Relaxed structures: amorphous SiO2/HfO2 with an oxide layer of 75% W and 25% Cs

Each slab has the added oxide between SiO2 below and HfO2 above. Learned potentials melted, quenched and relaxed it. DFT then relaxed only its middle, for up to 12 steps.

A slab (Cs2Hf24O115Si24W6), relaxed in r2SCAN:
171
Lattice="10.5 0 0 0 10.5 0 0 0 31" pbc="T T F"
O 7.487 4.775 5.375
O 4.785 4.361 5.484
O 6.222 2.207 5.647
O 2.153 3.563 5.844
O 9.976 4.324 5.808
O 9.567 6.902 5.84
Si 6.265 3.812 5.933
O 0.274 1.742 6.133
Si 8.825 5.439 6.137
O 1.538 8.068 6.06
O 9.984 9.557 6.229
O 6.051 10.086 6.207
O 8.296 1.01 6.3
Si 0.625 3.317 6.378
Si 3.409 4.463 6.367
O 2.889 5.972 6.388
O 4.306 8.141 6.464
Si 6.728 1.001 6.63
Si 10.488 8.053 6.578
Si 9.77 0.587 6.721
Si 2.859 7.511 6.828
Si 5.507 8.925 7.21
O 6.395 3.799 7.553
O 8.242 5.737 7.624
O 6.797 7.999 7.648
O 0.604 3.731 7.932
O 3.838 4.085 7.901
O 0.049 7.833 8.229
O 9.853 0.628 8.328
O 6.477 1.127 8.258
Si 7.15 6.618 8.441
O 2.609 7.785 8.412
O 4.895 9.647 8.528
Si 5.287 4.387 8.563
O 5.663 5.964 8.629
Si 1.276 8.252 9.23
Si 5.819 0.197 9.401
Si 1.158 3.656 9.469
O 1.322 9.856 9.491
Si 0.354 0.655 9.571
O 1.252 1.974 9.679
O 2.357 4.533 9.893
O 5.234 3.623 9.957
O 7.585 6.893 9.999
O 4.706 1.008 10.232
O 7.036 10.235 10.436
O 10.41 4.096 10.481
O 9.725 0.475 10.75
O 1.085 7.65 10.75
Si 4.78 2.444 10.936
O 6.904 4.751 11.487
Si 7.224 6.315 11.469
O 3.412 2.784 11.695
O 8.642 2.829 11.667
W 8.421 10.152 11.81
Si 10.131 3.42 11.899
O 6.003 2.353 12.01
Si 7.24 3.349 12.204
Cs 3.209 5.683 12.158
O 5.93 6.987 12.23
O 0.781 2.343 12.294
Si 0.702 8.105 12.28
O 9.869 9.017 12.318
O 8.52 6.541 12.381
O 2.81 0.457 12.489
Si 2.332 2.01 12.619
O 7.239 9.04 12.826
O 8.275 0.833 12.992
O 2.034 8.635 13.027
O 9.985 4.45 13.172
O 0.415 6.821 13.238
Si 6.019 8.172 13.363
O 4.597 8.961 13.391
Si 9.567 5.978 13.457
Si 3.128 9.721 13.497
O 7.382 3.573 13.814
O 2.566 2.537 14.115
O 10.4 0.472 14.852
O 5.341 2.025 14.894
O 8.862 6.259 14.928
O 6.436 7.547 14.861
O 3.011 10.285 15.005
O 5.938 5.075 15.254
W 6.658 3.099 15.451
Hf 3.415 1.724 15.651
W 7.242 6.115 15.901
O 7.892 2.005 16.074
W 0.444 0.069 16.423
O 7.974 4.44 16.516
O 0.694 8.868 16.542
O 3.059 3.385 16.714
O 1.872 1.136 17.041
O 5.707 3.399 17.094
O 4.523 1.01 17.404
O 10.482 3.359 17.501
Cs 3.753 8.423 17.544
O 6.918 6.547 17.622
O 9.782 0.657 17.748
Hf 8.668 2.91 17.905
Hf 1.789 3.011 18.118
O 6.987 1.72 18.473
W 5.088 2.301 18.492
O 10.202 6.427 18.985
O 3.506 2.834 19.349
O 8.348 4.329 19.396
O 1.519 9.596 19.508
O 5.688 3.955 19.641
O 1.637 4.516 19.585
O 5.981 9.489 19.6
Hf 0.032 0.357 19.744
Hf 6.676 5.721 19.736
O 8.821 9.693 19.812
O 9.058 1.887 19.979
O 1.193 1.966 19.988
Hf 7.194 0.536 20.136
O 5.27 1.351 20.12
O 5.094 6.81 20.115
W 0.708 5.952 20.272
O 2.214 6.985 20.255
O 7.511 7.201 20.898
Hf 5.526 8.446 21.13
Hf 8.61 3.439 21.236
Hf 1.852 8.714 21.228
Hf 2.262 3.127 21.332
Hf 5.247 3.013 21.435
Hf 8.889 8.48 21.376
O 0.084 7.31 21.544
O 7.138 2.071 21.602
O 0.034 4.567 21.61
O 3.698 9.29 21.634
O 7.056 4.685 21.711
O 0.146 9.98 21.726
O 3.684 4.5 21.769
O 7.196 9.735 21.849
O 3.593 1.91 21.912
O 1.888 3.428 23.423
O 5.39 3.425 23.422
O 8.885 3.427 23.421
O 1.892 8.678 23.427
O 5.386 8.677 23.421
O 8.887 8.676 23.424
O 1.888 0.706 23.619
O 5.386 0.705 23.62
O 8.887 0.703 23.618
O 1.889 5.956 23.618
O 5.388 5.954 23.616
O 8.888 5.955 23.618
Hf 0.137 4.843 23.905
Hf 3.638 4.842 23.904
Hf 7.137 4.842 23.904
Hf 0.138 10.093 23.909
Hf 3.637 10.091 23.909
Hf 7.136 10.092 23.906
Hf 1.888 2.179 25.008
Hf 5.387 2.179 25.009
Hf 8.886 2.18 25.006
Hf 1.89 7.427 25.01
Hf 5.388 7.428 25.006
Hf 8.888 7.428 25.009
O 0.137 1.034 25.433
O 3.636 1.032 25.435
O 7.138 1.033 25.43
O 0.135 3.475 25.379
O 3.639 3.474 25.38
O 7.138 3.476 25.382
O 0.139 6.282 25.432
O 3.639 6.281 25.431
O 7.138 6.283 25.43
O 0.137 8.724 25.384
O 3.641 8.723 25.386
O 7.135 8.725 25.381

A slab (Cs2Hf24O115Si24W6), relaxed in r2SCAN:
171
Lattice="10.5 0 0 0 10.5 0 0 0 31" pbc="T T F"
O 8.751 1.072 5.37
O 0.899 1.515 5.487
O 9.747 3.645 5.578
O 7.981 8.925 5.648
O 6.188 0.344 5.848
O 3.649 1.097 5.902
O 9.071 6.394 5.854
Si 9.928 2.061 5.958
Si 7.746 10.481 6.088
O 7.373 4.471 6.227
Si 8.949 4.845 6.359
Si 2.13 1.106 6.486
Si 8.864 7.868 6.529
O 10.311 8.581 6.608
Si 5.07 1.144 6.7
O 5.533 2.681 6.867
O 1.906 10.106 7.062
Si 6.373 3.944 7.377
O 9.815 1.931 7.587
O 2.064 2.247 7.619
O 8.029 0.079 7.693
O 5.334 5.141 7.718
Si 0.784 9.171 7.745
O 9.45 4.824 7.916
O 8.181 7.773 8.014
O 4.922 0.519 8.2
O 1.421 7.861 8.431
Si 9.256 0.728 8.526
O 7.304 3.575 8.671
O 10.433 10.126 8.758
O 3.167 4.187 8.867
Si 4.35 5.271 8.987
Si 2.384 2.801 9.082
O 3.718 6.763 9.066
Si 8.555 4.487 9.239
Si 2.71 7.952 9.499
Si 4.21 0.385 9.639
Si 7.926 7.448 9.606
O 3.461 9.424 9.626
O 0.963 2.895 9.786
O 7.923 5.856 9.763
O 8.666 1.153 9.92
O 3.197 1.636 9.871
O 5.092 4.988 10.357
O 9.146 8.144 10.427
O 9.358 3.953 10.543
O 6.552 7.79 10.496
O 5.309 0.682 10.818
O 2.116 7.682 10.962
Si 0.149 3.158 11.134
Si 8.724 1.084 11.522
O 10.086 1.853 11.928
Si 4.964 4.752 11.935
Si 5.837 1.691 11.984
O 7.428 1.898 11.978
Si 9.141 8.559 12.012
O 5.228 3.175 12.112
Si 6.435 7.385 12.117
O 8.724 10.117 12.146
O 1.258 3.682 12.163
O 6.064 5.816 12.498
Si 1.538 7.603 12.461
O 3.519 5.018 12.626
O 0.162 8.464 12.574
O 7.939 7.674 12.671
O 1.106 6.093 12.762
O 5.254 8.228 12.853
Si 1.972 4.782 13.106
O 5.496 0.999 13.385
O 2.707 8.003 13.495
Si 4.169 8.39 14.083
Cs 1.352 1.135 14.547
O 1.815 4.341 14.644
O 9.56 4.327 14.699
O 3.973 9.87 14.665
O 9.14 7.983 15.022
W 5.485 0.612 15.183
O 6.444 9.487 15.287
O 4.701 7.52 15.426
O 1.106 6.595 15.59
O 6.906 1.607 15.693
O 4.189 1.713 15.842
W 0.268 4.821 15.82
Cs 6.771 4.758 15.914
W 10.338 7.822 16.223
O 0.762 9.343 16.167
W 5.623 8.487 16.808
O 0.487 3.514 17.01
O 9.698 5.917 16.95
O 5.359 10.37 17.201
O 9.205 0.449 17.285
O 7.119 7.707 17.297
O 2.039 0.626 17.596
Hf 7.524 1.385 17.7
Hf 3.72 1.577 17.896
O 8.347 3.095 17.909
O 9.657 8.383 17.897
Hf 0.345 10.301 18.131
O 5.675 2.414 18.192
O 4.717 8.113 18.29
O 2.92 3.29 18.505
O 1.728 8.175 18.573
Hf 9.972 3.579 18.935
Hf 8.517 7.199 19.144
O 0.07 1.585 19.282
O 1.035 4.899 19.363
O 7.196 0.786 19.662
O 8.893 5.204 19.724
O 3.45 6.158 19.719
O 6.648 6.506 19.7
O 4.08 0.958 19.766
W 2.889 4.452 19.966
O 10.344 7.157 20.135
Hf 5.806 2.308 20.224
W 1.398 8.14 20.286
O 0.581 9.785 20.323
Hf 4.957 7.413 20.383
O 8.181 8.695 20.364
O 4.498 3.809 20.538
O 3.142 8.688 20.852
O 10.151 3.337 21.031
O 7.182 3.43 20.984
O 5.553 9.153 21.195
Hf 0.228 1.416 21.276
Hf 0.171 5.347 21.331
Hf 7.248 5.295 21.387
Hf 7.362 10.164 21.36
O 2.069 4.117 21.501
Hf 3.859 10.473 21.483
O 1.65 6.787 21.701
O 8.954 0.86 21.911
O 2.117 1.043 21.883
O 5.589 1.092 21.901
O 5.539 6.327 21.929
O 8.934 6.179 22.016
O 0.261 5.096 23.579
O 3.753 5.088 23.576
O 7.254 5.09 23.574
O 0.253 10.345 23.574
O 3.754 10.34 23.571
O 7.258 10.339 23.572
O 0.256 2.373 23.765
O 3.755 2.366 23.768
O 7.257 2.366 23.768
O 0.258 7.621 23.767
O 3.756 7.615 23.77
O 7.257 7.616 23.768
Hf 2.004 1.255 24.054
Hf 5.505 1.253 24.055
Hf 9.008 1.253 24.057
Hf 2.006 6.503 24.062
Hf 5.506 6.502 24.059
Hf 9.008 6.504 24.058
Hf 0.257 3.839 25.16
Hf 3.755 3.837 25.159
Hf 7.257 3.837 25.157
Hf 0.257 9.091 25.158
Hf 3.757 9.089 25.156
Hf 7.258 9.088 25.157
O 2.006 5.132 25.538
O 5.504 5.13 25.532
O 9.003 5.131 25.529
O 2.005 10.383 25.526
O 5.506 10.381 25.528
O 9.004 10.382 25.532
O 2.004 2.689 25.583
O 5.506 2.689 25.582
O 9.008 2.69 25.585
O 2.006 7.943 25.586
O 5.507 7.94 25.582
O 9.008 7.94 25.585

A slab (Cs2Hf24O115Si24W6), relaxed in r2SCAN:
171
Lattice="10.5 0 0 0 10.5 0 0 0 31" pbc="T T F"
O 8.5 3.417 5.024
O 6.526 1.433 5.542
Si 7.221 2.867 5.943
O 3.839 0.305 6.112
O 5.876 3.805 6.156
Si 9.366 3.855 6.413
Si 5.399 0.698 6.508
O 0.466 3.497 6.633
O 9.153 5.465 6.566
O 6.089 9.77 6.776
O 1.533 9.385 6.963
Si 2.679 0.043 7.26
O 8.234 2.994 7.295
O 3.312 3.668 7.256
O 7.688 7.738 7.354
O 1.906 1.447 7.491
Si 4.943 3.433 7.467
Si 1.785 3.06 7.558
O 5.182 1.82 7.699
Si 8.811 6.591 7.686
O 10.291 7.312 7.879
Si 6.584 8.789 7.943
Si 1.046 8.331 8.142
O 5.672 4.279 8.647
O 2.461 7.602 8.585
O 5.242 8.067 8.566
O 3.459 9.999 8.605
O 8.081 5.749 8.884
O 7.314 9.8 8.992
O 1.367 3.552 9.055
Si 3.756 8.474 9.137
O 0.505 9.265 9.356
Si 6.832 4.952 9.573
O 3.474 3.216 10.55
O 5.984 5.971 10.522
Si 1.876 3.493 10.575
O 7.519 3.896 10.614
Si 7.641 9.883 10.559
O 3.727 8.352 10.746
O 8.797 8.775 10.811
Si 10.407 8.978 10.818
O 8.148 0.785 11.224
O 6.229 9.599 11.289
O 1.236 2.281 11.476
O 1.572 4.827 11.467
O 0.544 7.676 11.53
O 5.078 1.521 11.682
O 0.299 10.242 11.733
Si 4.26 2.894 11.938
Si 8.089 4.18 12.125
O 9.594 4.708 12.067
Si 5.761 5.688 12.106
Si 3.987 8.196 12.339
Si 5.542 0.117 12.366
O 4.977 4.273 12.361
O 5.023 6.996 12.684
Si 8.044 1.194 12.82
Si 0.531 4.836 12.752
O 7.2 5.374 12.783
O 8.033 2.794 12.95
O 4.383 9.664 12.962
Si 1.643 2.289 13.07
Si 1.051 7.637 13.081
O 2.64 7.83 13.127
O 3.237 2.555 13.161
Si 0.154 10.359 13.341
O 6.679 0.558 13.416
O 0.706 6.171 13.633
O 9.233 0.525 13.68
O 0.877 3.564 13.711
O 1.304 0.902 13.815
O 0.378 8.863 13.925
O 9.151 4.769 15.53
O 5.215 1.791 15.952
Cs 3.499 4.538 15.994
O 4.695 7.43 16.049
Cs 3.144 10.022 16.122
O 7.067 10.379 16.134
O 7.705 7.731 16.223
O 6.666 5.356 16.378
O 9.898 9.491 16.768
W 8.228 4.512 16.949
W 6.36 1.266 17.146
W 5.965 7.019 17.143
O 1.808 2.392 17.202
O 1.19 7.574 17.199
O 7.272 2.885 17.274
W 8.174 9.182 17.258
O 9.714 3.303 17.619
O 6.364 8.542 18.06
O 8.039 0.325 18.337
O 8.627 5.611 18.311
W 0.423 8.58 18.348
O 5.269 0.687 18.405
W 0.837 3.24 18.352
O 5.184 6.036 18.418
O 1.634 4.838 18.487
O 1.564 9.95 18.542
O 8.958 8.341 18.731
O 0.638 2.119 19.794
O 0.596 7.453 19.832
O 3.429 1.648 20.277
O 6.83 1.62 20.346
O 6.882 4.329 20.285
O 10.381 4.603 20.349
O 3.433 6.892 20.29
O 3.453 4.394 20.385
O 6.885 6.829 20.352
O 3.463 9.643 20.385
O 6.797 9.599 20.427
O 10.351 9.96 20.378
Hf 8.411 0.301 20.454
Hf 8.493 5.567 20.492
Hf 1.822 0.4 20.558
Hf 5.125 0.448 20.647
Hf 1.813 5.693 20.557
Hf 5.143 5.71 20.591
O 8.896 1.901 21.658
O 8.905 7.129 21.744
Hf 3.426 3 21.84
Hf 6.908 3.013 21.816
Hf 10.49 3.123 21.831
Hf 3.429 8.246 21.841
Hf 6.925 8.219 21.845
Hf 10.472 8.405 21.817
O 1.611 1.865 22.064
O 5.143 1.871 22.134
O 1.6 7.123 22.067
O 5.154 7.113 22.105
O 1.69 4.434 22.249
O 1.689 9.678 22.247
O 5.216 4.396 22.266
O 8.617 4.399 22.259
O 5.155 9.643 22.312
O 8.623 9.636 22.26
O 3.421 3.261 23.948
O 10.424 3.269 23.947
O 3.423 8.513 23.94
O 6.922 8.516 23.944
O 10.422 8.518 23.948
O 6.918 3.265 23.951
O 3.424 0.539 24.142
O 6.924 0.544 24.137
O 10.424 0.545 24.134
O 3.422 5.787 24.136
O 6.923 5.791 24.139
O 10.421 5.795 24.145
Hf 1.669 4.676 24.43
Hf 5.172 4.672 24.43
Hf 8.673 4.679 24.432
Hf 1.672 9.927 24.426
Hf 5.174 9.926 24.426
Hf 8.674 9.928 24.427
Hf 3.423 2.01 25.533
Hf 6.923 2.01 25.532
Hf 10.424 2.012 25.529
Hf 3.423 7.26 25.523
Hf 6.923 7.263 25.527
Hf 10.423 7.265 25.533
O 1.669 3.304 25.905
O 5.168 3.305 25.909
O 8.675 3.304 25.902
O 5.173 6.114 25.95
O 1.675 8.555 25.899
O 5.172 8.555 25.898
O 8.672 8.557 25.9
O 1.671 0.862 25.955
O 5.176 0.863 25.954
O 8.674 0.862 25.954
O 1.675 6.114 25.956
O 8.67 6.115 25.961

A slab (Cs2Hf24O115Si24W6), relaxed in r2SCAN:
171
Lattice="10.5 0 0 0 10.5 0 0 0 31" pbc="T T F"
O 1.021 2.878 5.443
O 8.848 3.365 5.423
O 9.662 0.844 5.573
O 3.728 3.622 5.608
O 1.872 5.429 5.63
O 8.934 8.699 5.57
O 8.555 5.945 5.652
O 5.6 1.878 5.911
O 6.349 4.383 5.904
Si 10.038 2.383 5.963
Si 2.183 3.877 6.038
Si 7.954 4.515 6.169
O 3.03 7.819 6.257
Si 8.817 10.15 6.305
Si 5.149 3.364 6.356
Si 9.135 7.288 6.372
O 4.617 9.996 6.425
O 7.244 10.468 6.422
O 0.26 7.228 6.549
Si 1.817 6.752 6.585
Si 5.798 0.552 6.801
Si 4.233 8.568 7.092
O 5.679 7.827 7.287
O 10.024 2.492 7.59
O 2.139 3.711 7.659
O 8.223 7.359 7.731
O 8.171 4.303 7.784
O 9.385 9.998 7.806
O 4.959 3.397 7.984
O 2.187 6.271 8.096
O 5.723 0.973 8.383
Si 9.48 3.697 8.532
Si 6.803 7.678 8.456
O 0.044 4.913 8.635
O 3.749 8.803 8.606
O 1.15 9.013 8.604
Si 1.66 4.864 8.691
Si 10.202 9.527 9.087
Si 5.301 2.334 9.181
O 6.258 6.5 9.449
Si 2.455 8.82 9.529
O 7.071 8.936 9.504
O 9.32 3.151 10.026
O 9.509 8.332 9.977
O 10.341 0.283 10.096
O 6.516 2.917 10.095
O 4.087 2.075 10.248
O 2.179 4.597 10.171
O 2.332 7.504 10.46
O 2.607 10.051 10.55
Si 8.113 8.665 10.771
Si 6.101 6.55 11.071
Si 9.514 3.197 11.631
Si 6.533 3.512 11.618
O 6.078 5.056 11.636
O 4.692 7.162 11.594
O 7.374 7.463 11.593
Si 10.005 0.23 11.688
Si 1.877 4.487 11.752
O 8.594 9.863 11.787
Si 3.926 2.176 11.886
Si 3.096 7.248 11.863
O 0.275 4.199 12.019
O 9.839 1.735 12.201
O 8.043 3.561 12.209
Si 2.414 10.056 12.158
O 2.789 3.268 12.266
O 5.405 2.636 12.428
O 2.386 5.89 12.449
O 0.821 10.168 12.466
O 3.401 0.786 12.588
O 2.894 8.603 12.767
O 8.746 2.62 15.246
O 9.96 9.086 15.188
Cs 0.354 5.318 15.309
Cs 5.161 9.438 15.468
O 2.222 3.061 15.735
O 1.499 0.247 16.194
O 7.433 7.583 16.312
O 6.986 0.915 16.384
O 1.464 7.972 16.547
W 8.395 1.822 16.738
W 0.157 9.421 16.696
W 2.371 1.76 16.891
O 4.047 1.312 16.958
O 9.641 0.529 17.176
O 10.127 3.294 17.439
O 4.033 7.742 17.575
O 9.547 8.463 17.842
O 9.198 5.837 17.939
W 7.753 7.652 18
O 7.776 2.984 18.16
W 2.426 7.723 18.176
O 1.835 2.333 18.518
O 1.784 6.069 18.512
O 6.862 9.127 18.502
W 9.241 4.227 18.628
O 6.748 6.247 18.588
O 1.61 9.39 18.575
O 0.069 4.257 19.952
O 2.836 7.74 20.18
O 0.233 0.726 20.33
O 5.49 0.762 20.311
O 8.085 4.224 20.256
O 8.111 7.653 20.278
O 7.971 0.789 20.368
O 5.546 4.201 20.375
O 2.743 0.69 20.465
O 2.607 4.212 20.518
O 0.354 7.723 20.451
O 5.544 7.765 20.466
Hf 1.551 2.356 20.569
Hf 1.471 5.976 20.639
Hf 6.653 9.543 20.607
Hf 6.615 2.433 20.667
Hf 6.586 6.022 20.652
Hf 1.371 9.556 20.686
Hf 9.327 0.749 21.833
Hf 4.106 0.723 21.911
Hf 4.088 4.207 21.89
Hf 9.308 4.212 21.944
Hf 9.357 7.722 21.85
Hf 4.097 7.766 21.898
O 10.469 2.571 21.968
O 10.461 5.851 22.032
O 5.143 5.97 22.141
O 5.21 9.519 22.14
O 10.406 9.508 22.136
O 5.225 2.465 22.156
O 2.695 2.44 22.341
O 7.892 2.538 22.301
O 7.899 5.941 22.294
O 2.648 6.099 22.301
O 2.659 9.398 22.321
O 7.911 9.444 22.257
O 3.803 0.731 24.006
O 9.051 0.728 23.987
O 3.801 4.23 24.006
O 9.051 4.223 23.991
O 3.804 7.725 24.005
O 9.051 7.729 23.989
O 1.275 0.727 24.194
O 6.522 0.724 24.19
O 1.277 4.224 24.196
O 6.522 4.226 24.184
O 1.278 7.729 24.195
O 6.523 7.724 24.181
Hf 2.393 2.475 24.492
Hf 7.64 2.476 24.469
Hf 2.394 5.977 24.489
Hf 7.642 5.975 24.468
Hf 2.392 9.478 24.488
Hf 7.64 9.475 24.468
Hf 5.058 0.723 25.588
Hf 10.299 0.725 25.577
Hf 5.059 4.225 25.585
Hf 10.303 4.222 25.579
Hf 5.06 7.722 25.583
Hf 10.303 7.726 25.576
O 9.008 2.474 25.944
O 9.009 5.976 25.943
O 9.007 9.481 25.942
O 0.951 2.473 26.013
O 3.764 2.479 25.965
O 6.207 2.476 26.002
O 0.949 5.975 26.005
O 3.763 5.976 25.965
O 6.207 5.975 25.999
O 0.948 9.475 26.009
O 3.763 9.478 25.96
O 6.206 9.469 26.002

A slab (Cs2Hf24O115Si24W6), relaxed in r2SCAN:
171
Lattice="10.5 0 0 0 10.5 0 0 0 31" pbc="T T F"
O 0.058 4.29 5.288
O 0.013 8.662 5.28
O 9.067 2.102 5.396
O 8.322 10.027 5.358
O 1.52 6.485 5.53
O 8.272 7.332 5.553
O 2.578 8.879 5.619
O 6.614 1.457 5.677
O 2.605 4.09 5.653
O 8.034 4.657 5.75
Si 9.034 8.709 5.929
Si 8.101 0.973 6.032
Si 9.26 3.594 5.957
Si 1.323 4.971 6.027
Si 1.286 8.006 6.008
O 4.821 10.1 6.043
O 4.25 2.17 6.137
O 4.728 7.453 6.174
Si 5.319 1.043 6.533
O 4.949 4.838 6.475
Si 3.943 8.838 6.47
Si 3.852 3.66 6.565
Si 8.076 6.075 6.557
Si 5.199 6.271 7.18
O 6.773 6.34 7.441
O 9.481 3.463 7.574
O 9.29 6.03 7.638
O 1.049 8.034 7.62
O 9.126 8.83 7.554
O 8.233 0.871 7.655
O 1.112 4.947 7.655
O 3.565 8.89 8.049
O 5.707 0.946 8.123
O 3.523 3.583 8.125
Si 10.117 4.784 8.278
O 4.507 6.543 8.627
Si 10.39 8.672 8.556
Si 7.152 0.854 8.874
O 1.491 1.993 8.902
O 0.38 10.102 9.136
Si 2.752 2.94 9.336
Si 3.841 7.885 9.283
O 7.379 2.159 9.815
O 10.07 7.724 9.816
Si 0.72 0.964 9.904
O 10.034 4.675 9.858
O 7.335 10.071 9.878
O 3.754 2.007 10.222
O 2.61 7.382 10.209
O 2.271 4.144 10.301
O 4.721 8.836 10.268
O 9.878 1.648 10.449
Si 8.449 2.076 11.038
O 1.697 0.729 11.19
Si 9.696 4.681 11.449
Si 9.872 7.659 11.431
Si 7.579 9.867 11.5
Si 3.093 1.459 11.606
O 8.551 3.545 11.714
O 9.241 6.196 11.801
Si 2.418 7.265 11.831
O 8.815 8.854 11.77
Si 4.632 9.305 11.819
Si 2.114 4.235 11.907
O 7.919 0.888 12.041
O 0.873 7.728 12.108
O 4.093 0.317 12.178
O 6.218 9.317 12.25
O 0.531 4.237 12.258
O 2.681 5.716 12.333
O 2.835 2.852 12.49
O 3.593 8.222 12.502
O 0.45 1.047 14.215
Cs 6.377 2.786 14.262
O 9.218 7.907 14.434
O 8.903 4.41 14.493
O 1.319 8.65 15.316
Cs 6.28 7.676 15.358
O 0.417 5.874 15.576
W 10.432 7.67 15.647
O 6.399 0.301 15.694
W 0.279 1.247 15.899
W 9.924 4.26 15.879
O 1.055 3.215 15.996
O 9.267 2.399 16.235
O 9.794 10.343 16.446
O 5.799 4.967 16.558
O 1.871 0.924 16.813
O 6.576 2.344 17.253
O 2.41 5.046 17.33
O 9.658 7.862 17.29
W 6.217 0.385 17.425
O 4.082 2.801 17.398
O 9.059 4.674 17.357
O 4.455 10.355 17.462
O 7.058 9.275 17.732
W 5.542 3.851 17.862
O 2.371 7.849 17.861
Hf 2.155 2.99 17.954
Hf 2.592 9.922 18.248
Hf 9.113 9.558 18.287
O 8.085 0.867 18.396
O 0.278 2.552 18.527
Hf 8.813 2.85 18.669
W 2.238 6.235 18.677
O 0.543 10.018 18.957
O 7.012 3.941 19.131
O 4.627 4.739 19.135
O 0.576 6.188 19.231
O 2.611 1.24 19.321
O 5.78 0.941 19.541
O 2.219 4.259 19.662
O 3.631 9.294 19.872
O 9.175 4.19 20.23
O 3.249 6.665 20.178
O 8.427 9.391 20.2
O 9.181 1.587 20.423
O 8.087 6.757 20.483
Hf 7.472 0.625 20.675
Hf 0.627 0.754 20.721
Hf 4.04 0.788 20.776
Hf 0.51 4.594 20.887
Hf 7.393 5.004 20.973
Hf 3.856 4.634 21.161
O 4.163 2.669 21.339
O 5.477 6.018 21.324
O 1.058 2.673 21.406
Hf 4.389 8.007 21.352
Hf 9.306 7.909 21.515
O 0.205 9.382 21.621
O 5.532 9.788 21.593
O 2.342 0.242 21.752
O 6.884 3.044 21.755
O 0 6.369 21.812
O 2.162 5.134 22.116
O 7.837 0.39 22.661
O 3.027 8.33 22.791
O 10.46 0.924 22.94
O 10.21 4.185 23.034
O 7.936 5.256 23.092
O 8.108 8.087 23.148
O 4.52 4.471 23.209
O 5.424 7.845 23.29
Hf 1.027 2.639 23.454
Hf 6.011 2.952 23.475
Hf 1.313 9.794 23.489
O 5.316 1.03 23.63
Hf 6.453 9.691 23.557
Hf 0.919 5.901 23.711
O 0.461 7.87 23.826
O 2.34 1.19 23.981
Hf 6.591 6.374 24.237
Hf 9.011 0.875 24.4
O 7.644 2.371 24.521
O 1.955 4.096 24.46
Hf 8.8 4.183 24.617
Hf 3.799 8.01 24.693
O 6.521 4.446 24.924
O 2.502 6.424 24.919
Hf 9.184 8.154 24.858
O 10.107 2.564 25.043
Hf 3.809 4.684 25.023
O 10.332 9.926 25.01
Hf 3.926 0.781 25.063
O 9.883 5.843 25.103
O 7.833 9.832 25.065
O 2.604 9.573 25.223
O 5.117 9.591 25.183
O 4.257 2.731 25.538
O 4.888 6.396 25.456
O 7.65 7.132 25.63
